Relaxed crystal structures

CaF2 (Fm-3m), relaxed in PBE0:
{"group": "Fm-3m", "cell": {"a": 5.464}, "sites": [["Ca", "4a", 0, 0, 0], ["F", "8c", 0.25, 0.25, 0.25]]}

Ca7PdF16 (R-3m), relaxed in PBE0:
{"group": "R-3m", "cell": {"a": 7.626, "c": 19.42}, "sites": [["Ca", "3a", 0, 0, 0], ["Ca", "9d", 0.5, 0, 0.5], ["Ca", "9e", 0.5, 0, 0], ["Pd", "3b", 0, 0, 0.5], ["F", "6c", 0, 0, 0.1323], ["F", "6c", 0, 0, 0.3611], ["F", "18h", 0.1572, 0.8428, 0.4561], ["F", "18h", 0.162, 0.838, 0.9545]]}

Ca7ScF16 (Fm-3m), relaxed in PBE0:
{"group": "Fm-3m", "cell": {"a": 10.883}, "sites": [["Ca", "4a", 0, 0, 0], ["Ca", "24d", 0, 0.25, 0.25], ["Sc", "4b", 0.5, 0.5, 0.5], ["F", "32f", 0.1254, 0.1254, 0.1254], ["F", "32f", 0.3767, 0.3767, 0.3767]]}

Ca7ScF16 (Fm-3m), relaxed in r2SCAN:
{"group": "Fm-3m", "cell": {"a": 10.833}, "sites": [["Ca", "4a", 0, 0, 0], ["Ca", "24d", 0, 0.25, 0.25], ["Sc", "4b", 0.5, 0.5, 0.5], ["F", "32f", 0.1255, 0.1255, 0.1255], ["F", "32f", 0.3769, 0.3769, 0.3769]]}

BaCa7F16 (Fm-3m), relaxed in PBE0:
{"group": "Fm-3m", "cell": {"a": 11.13}, "sites": [["Ba", "4a", 0, 0, 0], ["Ca", "4b", 0.5, 0.5, 0.5], ["Ca", "24d", 0, 0.25, 0.25], ["F", "32f", 0.1331, 0.1331, 0.1331], ["F", "32f", 0.3765, 0.3765, 0.3765]]}

Ca7LaF16 (Fm-3m), relaxed in PBE0:
{"group": "Fm-3m", "cell": {"a": 11.069}, "sites": [["Ca", "4a", 0, 0, 0], ["Ca", "24d", 0, 0.25, 0.25], ["La", "4b", 0.5, 0.5, 0.5], ["F", "32f", 0.1246, 0.1246, 0.1246], ["F", "32f", 0.3703, 0.3703, 0.3703]]}

Ca7YF16 (Fm-3m), relaxed in PBE0:
{"group": "Fm-3m", "cell": {"a": 10.963}, "sites": [["Ca", "4a", 0, 0, 0], ["Ca", "24d", 0, 0.25, 0.25], ["Y", "4b", 0.5, 0.5, 0.5], ["F", "32f", 0.1254, 0.1254, 0.1254], ["F", "32f", 0.3745, 0.3745, 0.3745]]}

Ca7ZnF16 (Fm-3m), relaxed in PBE0:
{"group": "Fm-3m", "cell": {"a": 10.815}, "sites": [["Ca", "4a", 0, 0, 0], ["Ca", "24d", 0, 0.25, 0.25], ["Zn", "4b", 0.5, 0.5, 0.5], ["F", "32f", 0.1259, 0.1259, 0.1259], ["F", "32f", 0.3796, 0.3796, 0.3796]]}

Ca7MgF16 (Fm-3m), relaxed in PBE0:
{"group": "Fm-3m", "cell": {"a": 10.806}, "sites": [["Ca", "4a", 0, 0, 0], ["Ca", "24d", 0, 0.25, 0.25], ["Mg", "4b", 0.5, 0.5, 0.5], ["F", "32f", 0.1259, 0.1259, 0.1259], ["F", "32f", 0.3801, 0.3801, 0.3801]]}

Ca7ZnF16 (Fm-3m), no spin, relaxed in PBE0:
{"group": "Fm-3m", "cell": {"a": 10.815}, "sites": [["Ca", "4a", 0, 0, 0], ["Ca", "24d", 0, 0.25, 0.25], ["Zn", "4b", 0.5, 0.5, 0.5], ["F", "32f", 0.1259, 0.1259, 0.1259], ["F", "32f", 0.3796, 0.3796, 0.3796]]}

Ca7ZnF16 (F-43m), no spin, relaxed in PBE0:
{"group": "F-43m", "cell": {"a": 10.898}, "sites": [["Zn", "4a", 0, 0, 0], ["Ca", "4b", 0.5, 0.5, 0.5], ["Ca", "24g", -0.003, 0.25, 0.25], ["F", "16e", 0.1067, 0.1067, 0.1067], ["F", "16e", 0.8623, 0.8623, 0.8623], ["F", "16e", 0.3638, 0.3638, 0.3638], ["F", "16e", 0.6174, 0.6174, 0.6174]]}

Ca7MgF16 (F-43m), no spin, relaxed in PBE0:
{"group": "F-43m", "cell": {"a": 10.869}, "sites": [["Mg", "4a", 0, 0, 0], ["Ca", "4b", 0.5, 0.5, 0.5], ["Ca", "24g", -0.0024, 0.25, 0.25], ["F", "16e", 0.1068, 0.1068, 0.1068], ["F", "16e", 0.8646, 0.8646, 0.8646], ["F", "16e", 0.3648, 0.3648, 0.3648], ["F", "16e", 0.6181, 0.6181, 0.6181]]}

BaCa7F16 (Fm-3m), relaxed in r2SCAN:
{"group": "Fm-3m", "cell": {"a": 11.083}, "sites": [["Ba", "4a", 0, 0, 0], ["Ca", "4b", 0.5, 0.5, 0.5], ["Ca", "24d", 0, 0.25, 0.25], ["F", "32f", 0.1335, 0.1335, 0.1335], ["F", "32f", 0.3766, 0.3766, 0.3766]]}
